Relaxed structures: Fm-3m Ni(110) on R-3c GaF3(10-14)

4 cells of Ni(110) on 1 of GaF3(10-14), with [1-10] along [1-210]; the film is strained by +2.3% and −1.6% in the plane and −0.4% along its normal. The learned potential PET-MAD placed the film on the substrate, for up to three pairs of terminations. DFT then relaxed up to 6 Å on each side of the interface, with the rest of the substrate held and the rest of the film rigid, and the same atoms of each slab alone.

The strained slab of Fm-3m Ni(110) alone (Ni40), relaxed in r2SCAN+rVV10:
40
Lattice="4.8291 0 0 0 7.1002 0 0 0 24" pbc="T T F"
Ni 0.562 3.354 6.63
Ni 2.977 3.354 6.63
Ni 0.562 6.904 6.63
Ni 2.977 6.904 6.63
Ni 1.77 1.579 7.721
Ni 4.184 1.579 7.721
Ni 1.77 5.129 7.721
Ni 4.184 5.129 7.721
Ni 0.562 3.354 8.964
Ni 2.977 3.354 8.964
Ni 0.562 6.904 8.964
Ni 2.977 6.904 8.964
Ni 1.77 1.579 10.187
Ni 4.184 1.579 10.187
Ni 1.77 5.129 10.187
Ni 4.184 5.129 10.187
Ni 0.562 3.354 11.389
Ni 2.977 3.354 11.389
Ni 0.562 6.904 11.389
Ni 2.977 6.904 11.389
Ni 1.77 1.579 12.611
Ni 4.184 1.579 12.611
Ni 1.77 5.129 12.611
Ni 4.184 5.129 12.611
Ni 0.562 3.354 13.832
Ni 2.977 3.354 13.832
Ni 0.562 6.904 13.832
Ni 2.977 6.904 13.832
Ni 1.77 1.579 15.053
Ni 4.184 1.579 15.053
Ni 1.77 5.129 15.053
Ni 4.184 5.129 15.053
Ni 0.562 3.354 16.274
Ni 2.977 3.354 16.274
Ni 0.562 6.904 16.274
Ni 2.977 6.904 16.274
Ni 1.77 1.579 17.496
Ni 4.184 1.579 17.496
Ni 1.77 5.129 17.496
Ni 4.184 5.129 17.496
